Relaxed structures from a DFT study of In on Ga's site next to a vacancy of O in Ga2O3 (C2/m); on the O site with 3 Ga at 1.84 to 1.94 Å and the Ga site with 4 O at 1.84 to 1.87 Å

They can include metastable forms, forms that only their symmetry keeps from distorting, and reference structures, such as a clean host or a free molecule. Many lattices were held, and may come from another functional. Learned potentials proposed many of the starting structures, and made any amorphous part.

A supercell with the defect (67 Ga, 1 In and 101 O atoms), relaxed in r2SCAN:
169
Lattice="-3.3507 -4.5598 -11.2842 -1.3888 -12.1593 5.641 -10.8679 6.0797 -5.6454" pbc="T T T"
Ga -13.517 1.522 -15.264
O -13.043 -4.559 -13.508
O -13.053 -1.52 -13.492
O -13.05 1.518 -13.492
Ga -10.168 -3.017 -12.951
Ga -10.175 0.05 -12.949
O -9.181 -4.546 -12.657
O -9.184 -1.486 -12.66
Ga -13.4 -6.079 -12.355
Ga -13.387 -3.047 -12.335
Ga -13.386 0.004 -12.327
O -11.518 -6.084 -11.691
O -5.394 -4.562 -11.628
O -11.505 -3.038 -11.646
O -11.506 0.002 -11.643
O -13.596 -7.613 -10.961
O -13.571 -4.555 -10.954
O -7.441 -6.085 -10.927
O -7.441 -3.034 -10.928
O -13.562 -1.52 -10.931
Ga -11.712 -7.601 -10.282
Ga -11.673 1.527 -10.251
Ga -11.69 -10.634 -10.236
Ga -5.553 -6.081 -10.239
Ga -11.684 -4.569 -10.247
Ga -5.557 -3.04 -10.233
Ga -11.677 -1.523 -10.237
O -9.795 -7.6 -9.896
O -3.647 -6.079 -9.913
O -9.768 -4.56 -9.915
O -9.768 -1.52 -9.915
O -9.762 1.523 -9.918
Ga -8.791 -9.117 -9.636
Ga -8.786 -6.085 -9.646
Ga -8.776 -3.04 -9.622
Ga -8.775 0 -9.621
O -12.068 -6.087 -9.167
O -12.042 -12.152 -9.081
O -12.041 -9.124 -9.096
O -5.913 -7.601 -9.074
O -5.924 -4.567 -9.074
O -12.034 -3.047 -9.086
O -5.907 -1.516 -9.082
O -12.027 0.003 -9.086
O -12.028 3.038 -9.075
O -8.277 -3.038 -7.855
O -8.314 -12.143 -7.848
O -8.353 -9.093 -7.844
O -8.387 -6.119 -7.841
O -8.305 -0.001 -7.85
Ga -5.439 -10.645 -7.31
Ga -11.527 -8.995 -7.304
Ga -5.375 -7.604 -7.32
In -11.348 -6.442 -7.25
Ga -5.431 -4.558 -7.306
Ga -11.567 -3.095 -7.307
Ga -5.437 -1.519 -7.306
Ga -11.563 -0.023 -7.31
Ga -11.565 3.025 -7.301
O -4.445 -12.162 -7.023
O -10.58 -10.575 -7.019
O -4.425 -9.136 -7.02
O -4.426 -6.07 -7.011
O -10.528 -4.565 -6.992
O -4.444 -3.04 -7.012
O -10.574 -1.549 -7.026
O -10.571 1.505 -7.014
O -10.57 4.549 -7.019
Ga -8.666 -13.671 -6.689
Ga -8.679 -10.636 -6.684
Ga -8.658 -4.541 -6.689
Ga -2.528 -3.042 -6.685
Ga -8.667 -1.522 -6.696
Ga -8.664 1.52 -6.696
Ga -8.513 -7.613 -6.65
O -6.777 -13.672 -6.003
O -6.781 -10.621 -6.005
O -12.911 -9.136 -5.995
O -6.706 -7.602 -5.997
O -6.782 -4.584 -6.008
O -6.776 -1.521 -6.004
O -6.779 1.525 -6.006
O -12.966 -6.082 -5.921
O -8.83 -12.144 -5.289
O -8.825 -9.085 -5.296
O -8.827 -6.125 -5.293
O -2.701 -4.567 -5.282
O -8.822 -3.04 -5.284
O -2.735 -1.545 -5.277
O -8.832 0 -5.294
O -8.831 3.039 -5.29
Ga -6.935 -12.161 -4.602
Ga -6.908 -9.132 -4.578
Ga -13.113 -7.592 -4.585
Ga -6.915 -6.073 -4.581
Ga -6.947 -3.034 -4.6
Ga -6.947 0.008 -4.604
Ga -6.944 3.047 -4.596
O -11.157 -7.592 -4.359
O -5.039 -15.199 -4.265
O -5.029 -12.156 -4.277
O -5.012 -9.127 -4.268
O -5.02 -6.08 -4.264
O -11.164 -4.571 -4.27
O -5.047 -3.051 -4.266
O -11.166 -1.518 -4.284
O -5.044 0.006 -4.268
O -11.166 1.525 -4.277
Ga -4.034 -13.678 -3.979
Ga -4.01 -10.65 -3.979
Ga -10.175 -9.109 -3.988
Ga -4.022 -7.603 -3.975
Ga -10.165 -6.082 -3.973
Ga -4.027 -4.557 -3.979
Ga -10.177 -3.043 -3.996
Ga -4.062 -1.522 -3.977
Ga -10.171 0.002 -3.992
Ga -10.165 3.041 -3.983
O -7.293 -1.514 -3.45
O -7.3 -10.641 -3.439
O -7.281 -7.602 -3.443
O -7.306 -4.561 -3.443
O -7.298 1.528 -3.441
O -3.571 -13.68 -2.202
O -3.575 -10.639 -2.2
O -9.705 -9.112 -2.215
O -3.567 -7.6 -2.2
O -9.699 -6.089 -2.207
O -3.567 -4.558 -2.201
O -9.707 -3.047 -2.224
O -3.582 -1.519 -2.203
O -3.576 1.53 -2.201
Ga -6.822 -10.64 -1.661
Ga -6.827 -7.596 -1.661
Ga -6.829 -4.553 -1.667
Ga -6.819 -1.51 -1.681
O -5.829 -12.16 -1.371
O -5.834 -9.116 -1.376
O -5.833 -6.074 -1.377
O -11.969 -4.568 -1.371
O -5.832 -3.036 -1.368
Ga -10.064 -4.559 -1.056
Ga -3.914 -12.157 -1.04
Ga -3.923 -9.125 -1.043
Ga -10.056 -7.601 -1.04
Ga -3.923 -6.082 -1.047
Ga -3.923 -3.04 -1.047
Ga -3.924 0.006 -1.05
O -2.037 -9.125 -0.357
O -8.166 -7.597 -0.36
O -2.035 -6.079 -0.359
O -8.172 -4.561 -0.375
O -2.037 -3.04 -0.354
O -10.227 -6.084 0.348
O -4.114 -10.619 0.361
O -4.092 -7.594 0.355
O -4.094 -4.556 0.359
Ga -2.217 -10.659 1.046
Ga -2.204 -7.607 1.037
Ga -2.204 -4.564 1.041
O -6.43 -9.111 1.373
O -6.424 -6.079 1.365
Ga -5.437 -10.634 1.666
Ga -5.426 -7.597 1.659
O -2.585 -12.165 2.242
O -2.558 -9.124 2.2
O -2.566 -6.079 2.202
Ga -2.093 -12.17 3.999
Ga -2.088 -9.125 3.974
